Relaxed structures from a DFT study of the reaction Si-Si + NH3 → Si-NH2 + H-Si of one molecule with one Si-Si bond in amorphous SiOₓ with x = 1.5 (modelled as Si44O66)

They can include metastable forms, forms that only their symmetry keeps from distorting, and reference structures, such as a clean host or a free molecule. Many lattices were held, and may come from another functional. Learned potentials proposed many of the starting structures, and made any amorphous part.

A cell of the film with the gas or its products, at a minimum along the reaction's path (3 H, 1 N, 66 O and 44 Si atoms), relaxed in r2SCAN+rVV10:
114
Lattice="12.1691 0.0529 -0.1121 0.053 12.0625 -0.1557 -0.1116 -0.1557 11.8774" pbc="T T T"
O 2.242 6.101 0.076
O 0.745 0.718 0.186
O 2.835 11.175 0.33
O 3.151 1.681 0.724
O 5.593 7.28 0.703
Si 1.881 7.553 0.717
O 0.27 7.735 0.808
O 8.668 10.979 0.796
Si 11.291 6.664 1.001
Si 2.12 0.49 1.051
O 6.966 1.053 1.215
O 7.283 4.919 1.333
O 12.051 5.345 1.635
Si 7.896 11.969 1.801
O 10.182 7.195 2.048
O 2.488 7.668 2.215
Si 5.562 7.033 2.341
H 9.727 4.435 2.413
O 6.918 11.006 2.648
O 1.84 0.442 2.653
O 8.976 0.695 2.812
H 8.607 3.313 2.847
O 2.422 5.123 2.816
Si 7.36 5.545 2.866
Si 3.352 6.497 2.993
O 5.71 8.582 2.963
O 8.336 8.772 2.984
N 8.95 4.253 3.054
Si 0.802 5.106 3.08
Si 9.021 7.298 3.213
Si 6.958 9.539 3.353
O 11.037 2.299 3.47
Si 9.935 1.201 3.995
H 9.317 4.244 4.005
O 6.616 4.513 3.965
O 0.51 6.441 3.965
Si 0.014 3.247 4.228
Si 1.756 0.817 4.251
O 1.373 2.396 4.446
O 10.809 12.024 4.484
O 3.456 6.751 4.6
O 6.984 9.858 4.935
O 3.197 0.657 4.979
O 8.943 1.929 5.045
O 4.949 2.646 5.025
Si 5.935 3.922 5.304
Si 10.087 7.194 5.329
O 0.823 8.753 5.267
Si 0.255 7.218 5.358
Si 0.068 11.925 5.421
O 5.652 0.098 5.545
O 11.577 3.837 5.525
Si 4.517 1.238 5.717
O 9.699 5.658 5.846
O 5.105 5.13 6.004
Si 4.205 6.492 6.023
Si 6.365 10.827 6.083
O 7.074 3.322 6.302
O 5.16 7.779 6.319
O 9.463 8.316 6.352
Si 0.596 9.914 6.393
Si 8.406 2.43 6.492
O 1.083 6.475 6.54
Si 10.548 4.494 6.596
O 11.943 0.919 6.762
O 9.529 3.378 7.147
Si 5.149 9.164 7.245
O 1.97 10.238 7.205
O 4.329 1.419 7.332
O 11.658 9.427 7.36
O 9.394 10.761 7.392
O 8.201 1.162 7.457
Si 2.403 6.527 7.512
Si 10.049 9.272 7.542
Si 7.997 11.628 7.556
O 11.36 5.093 7.841
O 3.041 3.523 8.179
Si 3.008 9.444 8.189
O 1.944 1.104 8.286
Si 0.34 1.205 8.351
O 2.4 7.933 8.37
Si 3.3 1.953 8.462
O 12.032 2.724 8.684
Si 2.286 4.763 8.995
Si 0.017 4.25 9.119
O 7.741 8.031 9.17
Si 6.252 8.691 9.231
O 11.971 0.242 9.363
Si 9.325 8.247 9.497
O 3.039 10.152 9.661
O 9.98 6.804 9.804
Si 7.395 11.377 9.805
O 3.78 1.769 9.998
O 5.274 7.665 10.017
O 6.364 10.106 10.04
O 11.444 4.669 10.393
O 6.551 0.629 10.482
Si 12.057 11.741 10.719
O 6.469 5.431 10.765
O 9.502 9.171 10.836
O 0.65 10.255 10.796
Si 10.294 5.681 10.938
Si 3.297 5.224 11.05
Si 5.253 6.474 11.116
Si 2.232 9.978 11.06
Si 9.164 10.733 11.182
O 10.537 11.591 11.194
O 8.976 4.805 11.258
O 7.205 2.932 11.39
Si 4.064 2.216 11.551
O 2.425 8.487 11.612
Si 6.312 1.625 11.736
O 3.8 3.811 11.722
Si 7.448 4.501 11.655

A cell of the film with the gas or its products, at a minimum along the reaction's path (3 H, 1 N, 66 O and 44 Si atoms), relaxed in r2SCAN+rVV10:
114
Lattice="12.1691 0.0529 -0.1121 0.053 12.0625 -0.1557 -0.1116 -0.1557 11.8774" pbc="T T T"
O 2.419 6.118 0.014
O 0.79 0.684 0.19
O 2.934 11.212 0.301
Si 2.094 7.581 0.623
O 0.497 7.805 0.575
O 5.733 7.076 0.729
O 8.541 10.864 0.727
O 3.191 1.691 0.836
Si 11.501 6.833 0.959
Si 2.158 0.475 1.075
O 7.014 1.046 1.167
O 7.067 4.415 1.31
O 0.058 5.45 1.706
Si 7.918 11.945 1.748
O 2.647 7.667 2.148
O 10.675 7.659 2.082
H 8.311 7.017 2.153
Si 5.731 6.927 2.362
O 1.829 0.356 2.668
O 9.09 0.622 2.659
O 6.938 11.059 2.688
H 9.246 4.211 2.822
Si 7.033 4.989 2.835
O 2.547 5.133 2.813
O 6.153 8.421 2.92
Si 3.464 6.513 2.994
Si 9.332 7.665 3.002
Si 0.914 5.139 3.052
O 8.715 9.18 3.147
O 10.97 2.394 3.418
N 8.662 4.849 3.357
Si 7.167 9.607 3.387
O 6.081 4.048 3.779
Si 9.896 1.244 3.895
O 0.674 6.438 3.995
Si 0.008 3.281 4.162
Si 1.657 0.758 4.254
H 8.869 4.79 4.347
O 1.33 2.358 4.373
O 3.501 6.817 4.593
O 10.691 0.052 4.663
O 8.797 1.908 4.873
O 6.96 9.833 4.96
O 3.02 0.473 5.09
Si 10.109 7.2 5.232
O 0.813 8.777 5.239
O 4.62 2.51 5.292
Si 5.682 3.723 5.311
Si 0.28 7.231 5.334
Si 12.15 11.995 5.344
O 11.616 3.891 5.478
O 5.52 -0.004 5.615
Si 4.317 1.037 5.872
O 9.725 5.717 5.859
O 5.036 5.063 5.96
Si 4.185 6.454 6.026
Si 6.334 10.767 6.125
O 6.961 3.239 6.188
O 9.493 8.349 6.228
Si 8.335 2.397 6.341
O 5.201 7.676 6.374
Si 0.578 9.914 6.388
Si 10.542 4.488 6.542
O 1.025 6.523 6.597
O 11.893 0.892 6.838
O 9.463 3.369 6.956
O 1.964 10.189 7.197
O 8.212 1.131 7.332
Si 5.149 9.086 7.262
O 11.662 9.393 7.359
O 9.385 10.711 7.387
O 4.149 1.127 7.491
Si 2.376 6.488 7.528
Si 10.05 9.221 7.494
Si 8.006 11.614 7.521
O 11.305 5 7.859
O 2.952 3.364 8.202
Si 3.018 9.402 8.166
O 2.433 7.883 8.413
O 1.797 0.989 8.535
Si 0.199 1.135 8.469
Si 3.179 1.805 8.594
O 11.912 2.664 8.794
Si 2.256 4.666 8.987
O 7.756 7.948 9.015
Si -0.048 4.196 9.168
Si 6.292 8.63 9.211
Si 9.315 8.151 9.437
O 11.76 0.171 9.451
O 3.123 10.178 9.601
Si 7.449 11.355 9.77
O 9.877 6.694 9.852
O 6.489 10.03 10.01
O 3.728 1.696 10.104
O 5.392 7.605 10.08
O 6.484 0.518 10.462
O 11.419 4.666 10.452
O 6.626 5.336 10.767
O 9.458 9.095 10.766
O 0.77 10.235 10.778
Si 12.071 11.656 10.788
Si 3.404 5.158 10.986
Si 2.364 10.007 11.026
Si 10.3 5.685 11.056
Si 5.388 6.354 11.099
O 7.336 2.796 11.168
Si 9.185 10.656 11.177
O 10.614 11.385 11.4
Si 4.099 2.181 11.621
O 9.047 4.793 11.589
O 2.683 8.531 11.571
Si 6.361 1.581 11.674
O 3.861 3.779 11.744
Si 7.509 4.32 11.668

A cell of the film after the reaction (3 H, 1 N, 66 O and 44 Si atoms), relaxed in r2SCAN+rVV10:
114
Lattice="12.1691 0.0529 -0.1121 0.053 12.0625 -0.1557 -0.1116 -0.1557 11.8774" pbc="T T T"
O 2.323 6.081 0.045
O 0.781 0.663 0.186
O 2.901 11.16 0.311
O 5.663 7.133 0.682
Si 1.972 7.538 0.669
O 0.364 7.746 0.689
O 3.181 1.65 0.811
O 8.595 10.864 0.76
Si 11.399 6.675 0.928
Si 2.147 0.442 1.068
O 6.986 1 1.177
O 7.08 4.495 1.278
O 12.17 5.396 1.599
Si 7.874 11.894 1.768
O 10.304 7.266 1.966
O 2.539 7.632 2.186
Si 5.594 6.927 2.312
O 6.871 10.942 2.613
O 1.831 0.343 2.662
H 9.345 5.503 2.728
O 8.99 0.557 2.767
Si 7.024 5.101 2.786
O 2.463 5.092 2.852
O 8.392 8.764 2.922
Si 3.38 6.469 2.998
O 5.829 8.434 2.954
Si 0.833 5.091 3.082
Si 9.89 8.226 3.222
H 10.828 9.384 3.238
N 8.623 5.115 3.325
Si 7.008 9.484 3.326
O 10.983 2.283 3.413
O 6.199 4.087 3.77
Si 9.889 1.182 3.935
O 0.546 6.422 3.991
Si 12.135 3.269 4.057
Si 1.674 0.741 4.249
H 8.848 5.225 4.307
O 1.317 2.333 4.395
O 10.752 12.022 4.498
O 3.481 6.768 4.596
O 7.03 9.815 4.903
O 8.867 1.877 4.966
O 3.055 0.476 5.067
O 4.677 2.499 5.206
Si 5.736 3.72 5.273
O 0.975 8.699 5.348
Si 0.377 7.178 5.415
Si 10.242 7.289 5.359
Si 0.008 11.875 5.419
O 11.547 3.826 5.471
O 5.563 -0.019 5.584
Si 4.366 1.04 5.828
O 9.756 5.773 5.818
O 5.085 5.055 5.925
Si 4.24 6.444 6.004
Si 6.405 10.756 6.076
O 6.963 3.207 6.197
O 5.239 7.693 6.299
O 9.543 8.391 6.346
Si 8.351 2.406 6.396
Si 0.658 9.893 6.42
Si 10.52 4.511 6.52
O 1.172 6.36 6.56
O 11.918 0.828 6.795
O 9.416 3.449 7.006
Si 5.207 9.081 7.225
O 2.026 10.238 7.235
O 4.206 1.159 7.449
O 8.221 1.159 7.415
O 11.73 9.421 7.41
O 9.454 10.774 7.449
Si 2.482 6.454 7.541
Si 8.036 11.624 7.538
Si 10.118 9.287 7.585
O 11.33 5.046 7.801
O 3.005 3.377 8.197
Si 3.073 9.398 8.17
Si 0.241 1.13 8.403
O 2.455 7.886 8.361
O 1.841 0.999 8.468
Si 3.223 1.811 8.558
O 11.945 2.675 8.643
Si 2.281 4.654 8.994
Si -0.027 4.193 9.081
O 7.79 7.924 9.057
Si 6.31 8.589 9.19
O 11.801 0.215 9.426
Si 9.346 8.161 9.477
O 3.16 10.11 9.641
O 9.959 6.704 9.803
Si 7.425 11.312 9.778
O 5.357 7.56 10.002
O 6.466 9.986 10.008
O 3.741 1.691 10.081
O 11.407 4.586 10.368
O 6.466 0.475 10.478
O 6.529 5.304 10.739
O 0.754 10.236 10.727
O 9.462 9.064 10.834
Si 12.072 11.667 10.751
Si 3.337 5.141 11.027
Si 10.295 5.611 10.961
Si 2.33 9.964 11.028
Si 5.318 6.351 11.076
O 7.287 2.77 11.183
Si 9.18 10.639 11.186
O 10.602 11.398 11.331
O 8.991 4.768 11.422
Si 4.084 2.163 11.611
Si 7.46 4.313 11.621
O 2.546 8.477 11.593
Si 6.335 1.543 11.687
O 3.828 3.76 11.765

A cell of the film with the gas or its products, at a minimum along the reaction's path (3 H, 1 N, 66 O and 44 Si atoms), relaxed in r2SCAN+rVV10:
114
Lattice="12.1691 0.0529 -0.1121 0.053 12.0625 -0.1557 -0.1116 -0.1557 11.8774" pbc="T T T"
O 2.271 6.128 0.074
O 0.768 0.745 0.194
O 2.86 11.204 0.333
O 3.174 1.71 0.724
O 5.62 7.309 0.701
Si 1.908 7.578 0.717
O 0.297 7.758 0.808
O 8.689 11 0.794
Si 11.317 6.688 1.001
Si 2.145 0.518 1.054
O 6.993 1.079 1.22
O 7.342 4.955 1.334
O 12.079 5.371 1.636
Si 7.926 11.995 1.803
O 10.207 7.215 2.05
O 2.517 7.693 2.214
Si 5.593 7.062 2.338
H 9.762 4.477 2.445
O 1.868 0.471 2.657
O 6.95 11.035 2.655
O 9.013 0.718 2.807
O 2.452 5.149 2.816
H 8.643 3.351 2.872
Si 7.39 5.577 2.869
Si 3.382 6.524 2.992
O 5.744 8.609 2.963
O 8.37 8.804 2.99
N 8.98 4.293 3.079
Si 0.832 5.133 3.079
Si 9.05 7.327 3.219
Si 6.99 9.567 3.358
O 11.065 2.328 3.472
Si 9.965 1.226 3.994
H 9.338 4.29 4.034
O 6.636 4.545 3.962
O 0.54 6.467 3.967
Si 0.043 3.276 4.229
Si 1.786 0.847 4.254
O 1.402 2.425 4.451
O 10.787 -0.011 4.641
O 3.485 6.777 4.599
O 7.009 9.883 4.94
O 3.227 0.688 4.981
O 8.967 1.95 5.042
O 4.978 2.677 5.031
Si 5.964 3.954 5.305
Si 10.116 7.221 5.332
O 0.848 8.78 5.265
Si 0.283 7.244 5.359
Si 0.098 11.954 5.424
O 5.682 0.128 5.546
O 11.606 3.872 5.523
Si 4.547 1.267 5.72
O 9.725 5.687 5.857
O 5.135 5.161 6.009
Si 4.233 6.522 6.023
Si 6.392 10.856 6.086
O 7.109 3.358 6.297
O 5.185 7.812 6.316
O 9.493 8.349 6.349
Si 0.625 9.941 6.391
Si 8.435 2.456 6.489
O 1.111 6.505 6.544
Si 10.578 4.521 6.599
O 11.973 0.945 6.767
O 9.563 3.398 7.144
Si 5.175 9.194 7.246
O 2 10.261 7.202
O 4.359 1.444 7.335
O 11.686 9.457 7.359
O 9.421 10.792 7.393
O 8.223 1.192 7.457
Si 2.433 6.555 7.514
Si 10.078 9.303 7.541
Si 8.023 11.657 7.558
O 11.39 5.116 7.845
O 3.068 3.547 8.175
Si 3.035 9.471 8.192
O 1.975 1.127 8.291
Si 0.37 1.229 8.357
O 2.429 7.959 8.375
Si 3.329 1.979 8.464
O 12.065 2.748 8.692
Si 2.318 4.788 8.994
Si 0.051 4.276 9.121
O 7.772 8.055 9.165
Si 6.282 8.716 9.228
O 12 0.266 9.368
Si 9.355 8.274 9.494
O 3.06 10.182 9.664
O 10.015 6.834 9.802
Si 7.421 11.404 9.806
O 3.809 1.799 10
O 5.306 7.688 10.013
O 6.393 10.13 10.038
O 11.484 4.701 10.397
O 6.576 0.653 10.488
Si 12.081 11.768 10.725
O 6.498 5.457 10.77
O 9.529 9.198 10.834
O 0.672 10.281 10.805
Si 10.324 5.707 10.934
Si 3.327 5.25 11.05
Si 5.282 6.499 11.115
Si 2.256 10.006 11.063
O 9.007 4.823 11.233
Si 9.189 10.759 11.182
O 10.56 11.619 11.198
O 7.231 2.958 11.398
Si 4.091 2.244 11.554
O 2.451 8.515 11.614
Si 6.338 1.651 11.742
O 3.83 3.839 11.726
Si 7.484 4.527 11.655

A cell of the film after the reaction (3 H, 1 N, 66 O and 44 Si atoms), relaxed in r2SCAN+rVV10:
114
Lattice="12.1691 0.0529 -0.1121 0.053 12.0625 -0.1557 -0.1116 -0.1557 11.8774" pbc="T T T"
Si 6.527 1.725 -0.05
O 2.491 6.171 0.036
Si 7.714 4.571 0.057
O 0.824 0.693 0.172
O 0.51 7.918 0.347
O 3.014 11.276 0.285
Si 2.085 7.641 0.584
O 5.559 7.237 0.736
O 8.603 10.832 0.686
O 3.189 1.759 0.813
Si 11.507 7.024 0.847
Si 2.193 0.515 1.057
O 6.959 0.908 1.29
O 7.415 4.68 1.645
O 0.093 5.681 1.64
Si 7.953 11.816 1.775
H 9.671 5.297 1.938
O 10.671 7.937 1.914
O 2.406 7.725 2.179
Si 5.419 7.03 2.349
O 1.861 0.387 2.645
O 9.11 0.498 2.702
O 7.066 10.81 2.667
O 2.425 5.167 2.844
N 9.694 5.75 2.843
O 8.324 8.4 2.942
Si 0.786 5.222 3.028
Si 6.736 5.233 3.024
Si 3.255 6.583 3.017
O 5.746 8.49 3.037
Si 9.654 7.443 3.108
O 10.984 2.344 3.324
Si 7.08 9.351 3.377
H 9.343 5.128 3.558
O 5.853 3.992 3.652
Si 9.907 1.24 3.877
Si 12.127 3.35 3.966
O 0.59 6.462 4.064
Si 1.656 0.815 4.22
H 7.632 5.532 4.164
O 1.321 2.419 4.295
O 3.4 6.859 4.621
O 10.685 0.101 4.746
O 8.81 2.007 4.781
O 7.116 9.75 4.943
O 2.989 0.466 5.089
Si 5.596 3.699 5.231
O 4.597 2.444 5.304
O 0.958 8.79 5.325
O 11.542 3.868 5.399
Si 0.368 7.265 5.443
Si 10.25 7.316 5.356
O 5.56 11.969 5.425
Si -0.029 -0.071 5.611
Si 4.314 0.965 5.87
O 4.967 5.047 5.878
O 9.771 5.811 5.851
Si 4.174 6.465 6.006
O 6.93 3.285 6.056
Si 6.414 10.708 6.066
Si 8.309 2.466 6.249
O 5.239 7.654 6.324
O 9.553 8.471 6.276
Si 0.673 9.976 6.413
Si 10.524 4.521 6.486
O 1.114 6.497 6.657
O 12.014 0.932 6.851
O 9.404 3.444 6.911
O 8.169 1.182 7.219
Si 5.201 9.066 7.212
O 2.041 10.268 7.249
O 11.739 9.493 7.388
O 9.457 10.826 7.412
O 4.154 1.069 7.493
Si 10.128 9.34 7.533
Si 8.035 11.673 7.482
Si 2.459 6.501 7.588
O 11.345 4.971 7.797
O 3.023 3.365 8.217
Si 3.101 9.431 8.169
O 2.499 7.92 8.437
Si 0.253 1.155 8.503
Si 3.249 1.805 8.619
O 1.847 1.025 8.666
O 11.924 2.67 8.826
O 7.817 8.055 8.938
Si 2.301 4.653 9.008
Si -0.021 4.208 9.134
Si 6.34 8.685 9.177
O 11.776 0.17 9.443
Si 9.367 8.183 9.406
O 3.265 10.189 9.61
O 9.858 6.683 9.761
Si 7.52 11.41 9.755
O 6.506 10.112 9.952
O 3.876 1.727 10.105
O 5.514 7.617 10.066
O 11.463 4.732 10.411
O 6.69 0.625 10.538
O 0.888 10.267 10.725
O 9.509 9.051 10.781
Si -0.034 11.594 10.879
Si 3.447 5.177 10.997
O 6.673 5.388 11.036
Si 10.335 5.746 11.006
Si 2.474 10.046 11.021
Si 5.404 6.414 11.131
Si 9.256 10.625 11.149
O 10.696 11.324 11.393
Si 4.165 2.206 11.643
O 7.37 2.865 11.567
O 9.134 4.833 11.631
O 2.786 8.583 11.612
O 3.962 3.815 11.76

A cell of the film with the gas or its products, at a minimum along the reaction's path (3 H, 1 N, 66 O and 44 Si atoms), relaxed in r2SCAN+rVV10:
114
Lattice="12.0841 -0.2065 0.1246 -0.2069 12.0452 -0.0414 0.1246 -0.0413 11.9298" pbc="T T T"
O 9.611 7.355 0.145
Si 6.633 8.342 0.255
O 4.654 4.883 0.395
Si 9.562 11.211 0.638
Si 4.029 3.408 0.695
Si 3.193 8.526 0.848
O 2.469 3.565 1.075
O 10.47 3.827 1.068
H 6.771 4.612 1.153
Si 8.75 8.269 1.182
H 7.608 3.199 1.262
Si 0.638 7.224 1.334
O 9.369 9.767 1.342
O 0.949 5.658 1.517
O 9.763 0.337 1.762
N 7.225 3.97 1.813
O 1.904 8.138 1.757
Si 5.189 8.788 1.938
O 4.884 2.873 1.954
Si 1.614 4.353 2.211
H 8.012 4.481 2.217
O 11.453 7.394 2.367
O 5.608 10.25 2.527
Si 10.844 3.279 2.595
O 0.389 3.35 2.615
O 8.851 7.571 2.65
O 5.524 7.576 2.973
Si 9.996 1.16 3.132
Si 5.802 3.407 3.249
Si 10.23 7.136 3.414
O 3.554 11.656 3.426
O 5.843 5.036 3.641
Si 5.072 11.161 3.732
O 8.587 1.451 3.859
O 6.235 0.375 4
O 10.887 0.234 4.117
Si 5.181 6.453 4.072
Si 2.666 4.905 4.188
Si 10.257 4.96 4.222
O 3.567 6.304 4.154
Si 7.047 1.767 4.31
O 1.091 11.777 4.307
O 2.853 1.863 4.537
Si 2.792 0.262 4.601
O 10.528 8.08 4.688
Si 3.932 3.085 4.828
O 11.601 5.136 5.128
O 5.008 10.238 5.078
Si 11.741 11.74 5.157
O 9.036 4.613 5.285
O 5.774 6.972 5.47
Si 0.933 4.952 5.687
O 11.312 10.323 5.781
O 3.138 11.828 6.027
Si 10.725 8.848 6.092
O 12.101 0.75 6.407
O 0.772 3.491 6.379
O 10.296 2.661 6.506
O 4.077 3.23 6.483
Si 4.331 10.8 6.462
Si 7.124 2.26 6.632
Si 8.997 3.655 6.624
O 1.22 6.057 6.822
O 7.92 10.514 6.943
Si 11.766 2.205 7.005
Si 6.147 7.219 7.008
O 7.595 7.928 7.103
O 11.775 8.038 7.066
O 5.497 11.634 7.231
O 2.325 8.361 7.325
Si 8.708 9.105 7.268
O 7.869 1.022 7.464
Si 0.995 7.471 7.54
Si 5.069 2.892 7.73
O 6.288 5.78 7.716
Si 7.034 11.623 7.729
O 4.986 8.064 7.771
Si 3.696 9.067 7.822
O 9.196 4.488 8.016
O 11.853 2.092 8.609
O 4.362 1.825 8.761
Si 5.753 4.782 8.879
O 0.854 7.111 9.113
O 3.476 9.597 9.339
O 10.885 10.405 9.257
O 7.031 11.397 9.329
Si 9.566 9.385 9.415
Si 8.662 4.729 9.528
O 7.101 4.316 9.713
O 4.731 5.619 9.848
O 8.793 6.32 9.802
Si 0.371 1.678 9.855
O 1.982 1.937 9.954
Si 3.548 1.534 10.133
O 1.184 10.655 10.213
Si 11.838 11.221 10.309
Si 9.922 7.321 10.435
Si 7.816 10.5 10.418
O 3.648 -0.042 10.491
Si 12.037 6.491 10.513
Si 2.781 10.524 10.465
O 9.546 3.876 10.596
O 11.961 4.888 10.864
O 6.73 9.423 10.983
O 11.677 2.295 11.158
O 4.234 2.402 11.328
Si 10.953 3.722 11.403
Si 4.841 6.15 11.373
O 6.307 6.83 11.588
O 8.414 11.468 11.589
O 0.57 7.464 11.683
O 3.678 7.208 11.77
O 11.092 11.131 11.762
O 3.027 9.81 11.889

A cell of the film after the reaction (3 H, 1 N, 66 O and 44 Si atoms), relaxed in r2SCAN+rVV10:
114
Lattice="12.0841 -0.2065 0.1246 -0.2069 12.0452 -0.0414 0.1246 -0.0413 11.9298" pbc="T T T"
O 9.655 7.454 0.109
Si 6.64 8.369 0.247
O 4.551 4.913 0.385
Si 9.55 11.267 0.591
Si 4.146 3.385 0.726
Si 3.189 8.514 0.828
O 10.601 3.91 0.994
H 8.082 3.612 1.125
Si 8.77 8.332 1.152
O 2.622 3.356 1.264
Si 0.712 7.118 1.299
O 9.358 9.838 1.328
O 1.174 5.575 1.411
H 7.784 5.157 1.648
O 9.709 0.414 1.69
O 1.921 8.093 1.756
O 5.187 2.959 1.894
N 7.73 4.172 1.896
Si 5.176 8.815 1.92
Si 1.685 4.268 2.225
O 11.502 7.182 2.331
Si 10.84 3.339 2.535
O 5.516 10.305 2.49
O 0.388 3.368 2.612
O 8.898 7.619 2.607
Si 6.386 3.634 2.816
O 5.518 7.592 2.952
Si 9.974 1.227 3.063
Si 10.247 7.106 3.371
O 3.52 11.798 3.448
O 5.865 4.998 3.585
Si 5.04 11.26 3.687
O 6.233 0.463 3.884
O 8.601 1.479 3.871
O 10.911 0.293 4.003
Si 5.239 6.429 4.029
Si 7.046 1.845 4.238
Si 2.673 4.901 4.215
Si 10.212 4.95 4.17
O 3.632 6.244 4.181
O 1.04 11.652 4.307
Si 2.693 0.23 4.647
H 4.947 2.595 4.554
O 10.614 8.096 4.598
O 2.58 1.841 4.711
O 4.999 10.325 5.026
Si 3.639 3.019 5.104
O 11.573 5.153 5.069
Si 11.677 11.751 5.095
O 9.024 4.583 5.26
O 5.858 6.937 5.42
Si 0.883 4.994 5.664
O 11.136 10.385 5.742
Si 10.683 8.857 6.017
O 3.078 11.791 6.052
O 12.09 0.776 6.324
O 0.745 3.528 6.347
Si 4.32 10.801 6.438
O 10.28 2.658 6.541
Si 7.103 2.282 6.585
Si 8.989 3.663 6.619
O 3.893 3.187 6.708
O 1.15 6.101 6.798
O 7.864 10.481 6.886
Si 11.77 2.21 6.974
Si 6.149 7.178 6.981
O 11.765 8.117 7.014
O 7.585 7.895 7.143
O 2.321 8.389 7.246
Si 8.685 9.091 7.221
O 5.464 11.653 7.21
O 7.842 1.008 7.368
Si 0.973 7.535 7.49
O 6.263 5.728 7.669
O 4.959 8.014 7.708
Si 7.012 11.617 7.673
Si 5.072 2.862 7.802
Si 3.699 9.052 7.781
O 9.197 4.535 7.985
O 11.941 2.067 8.567
O 4.48 1.749 8.842
Si 5.78 4.772 8.891
O 0.862 7.21 9.072
O 10.881 10.452 9.22
O 3.471 9.579 9.302
O 7.03 11.398 9.273
Si 9.579 9.408 9.353
Si 8.698 4.751 9.514
O 7.141 4.33 9.705
Si 0.443 1.676 9.828
O 4.775 5.638 9.841
O 8.823 6.338 9.81
O 2.055 1.931 9.955
Si 3.608 1.495 10.183
O 1.178 10.636 10.176
Si 11.85 11.236 10.281
Si 9.956 7.36 10.404
Si 2.772 10.493 10.444
Si 7.816 10.502 10.363
O 3.657 -0.084 10.524
Si 12.07 6.515 10.462
O 9.602 3.883 10.55
O 12.019 4.897 10.728
O 6.739 9.428 10.951
O 11.743 2.312 11.111
Si 11.028 3.747 11.331
O 4.305 2.361 11.371
Si 4.848 6.163 11.37
O 8.416 11.486 11.517
O 6.309 6.845 11.613
O 3.686 7.238 11.718
O 0.618 7.412 11.663
O 11.092 11.171 11.732
O 2.986 9.789 11.875

A cell of the film with the gas or its products, at a minimum along the reaction's path (3 H, 1 N, 66 O and 44 Si atoms), relaxed in r2SCAN+rVV10:
114
Lattice="11.9118 0.0779 0.0449 0.0777 11.8658 0.1888 0.0449 0.1892 12.0088" pbc="T T T"
Si 9.99 3.177 0.176
O 10.491 9.161 0.228
O 1.914 11.34 0.197
O 3.805 1.313 0.264
O 6.334 8.842 0.291
O 6.38 1.234 0.516
O 8.881 4.317 0.597
O 3.01 5.107 0.7
O 1.899 7.467 0.71
O 5.06 3.5 0.894
Si 7.421 9.86 1.047
Si 8.671 5.841 1.126
O 10.069 6.704 1.213
Si 10.706 8.192 1.55
Si 2.033 10.519 1.601
Si 3.959 4.332 1.735
Si 1.139 8.364 1.831
O 3.649 10.303 1.847
Si 6.574 11.864 1.769
O 0.654 2.571 1.885
Si 10.945 2.496 2.119
O 7.949 5.882 2.586
O 3.045 3.405 2.684
O 4.745 5.327 2.721
O 7.511 0.527 2.762
O 9.87 8.843 2.808
Si 4.648 11.152 2.831
O 1.494 11.449 2.836
O 10.668 1.075 2.872
O 10.442 3.719 3.107
Si 8.244 9.059 3.115
O 3.798 0.6 3.219
Si 1.662 2.748 3.156
O 1.695 7.99 3.33
Si 2.23 0.537 3.73
Si 7.597 6.943 3.788
O 4.957 10.167 4.109
O 0.879 3.764 4.204
Si 4.815 5.81 4.263
O 6.056 6.848 4.281
O 8.017 10.163 4.322
Si 10.191 0.652 4.389
Si 8.089 11.796 4.391
Si 11.19 4.158 4.488
O 11.028 5.744 4.702
O 3.412 6.491 4.687
Si 2.545 7.868 4.717
O 8.531 6.578 5.074
O 11.299 11.412 5.206
O 5.115 4.63 5.312
Si 4.019 9.609 5.344
O 7.089 0.618 5.378
H 0.697 1.737 5.566
O 8.378 2.932 5.649
Si 10.032 6.629 5.624
Si 9.986 2.579 5.739
O 10.672 8.121 5.659
O 1.434 7.804 5.923
O 3.726 2.529 5.988
Si 2.496 11.334 6.002
Si 7.046 2.089 6.136
H 1.384 3.12 6.081
Si 5.101 3.347 6.291
N 1.19 2.156 6.354
Si 0.265 10.787 6.443
O 5.086 9.041 6.458
Si 11.976 8.544 6.568
Si 3.038 1.376 6.96
H 0.545 2.177 7.141
O 10.052 6.042 7.139
O 10.365 2.146 7.282
O 4.458 0.733 7.655
O 7.165 1.899 7.745
O 11.587 11.632 7.825
O 5.075 3.78 7.878
O 11.71 7.886 8.047
Si 5.469 8.961 8.026
Si 10.376 0.779 8.18
O 7.064 9.203 8.32
O 8.976 11.952 8.329
O 2.457 2.009 8.352
Si 10.458 6.918 8.45
O 5.032 7.522 8.631
Si 7.592 0.816 8.841
O 4.598 10.087 8.795
O 9.187 7.785 8.893
Si 4.817 11.657 9.114
O 0.744 3.885 9.26
Si 2.044 2.962 9.546
Si 4.848 3.925 9.469
Si 8.097 8.787 9.536
O 6.403 11.794 9.489
O 10.866 5.909 9.62
O 10.724 1.275 9.682
O 3.262 3.996 9.818
O 5.491 5.313 9.967
Si 5.042 6.865 10.13
O 8.149 1.543 10.172
O 8.944 10.043 10.193
Si 0.069 4.94 10.305
O 3.786 11.974 10.316
O 5.431 2.723 10.422
O 1.79 1.948 10.78
O 3.555 7.006 10.753
Si 9.607 1.452 10.879
O 1.18 5.896 10.95
Si 2.791 0.773 11.28
Si 6.827 7.829 11.262
O 11.271 4.159 11.495
Si 2.439 6.453 11.777
Si 9.343 10.361 11.754
O 9.806 11.923 11.927
Si 5.212 2.353 12.002
O 7.73 6.739 12.07
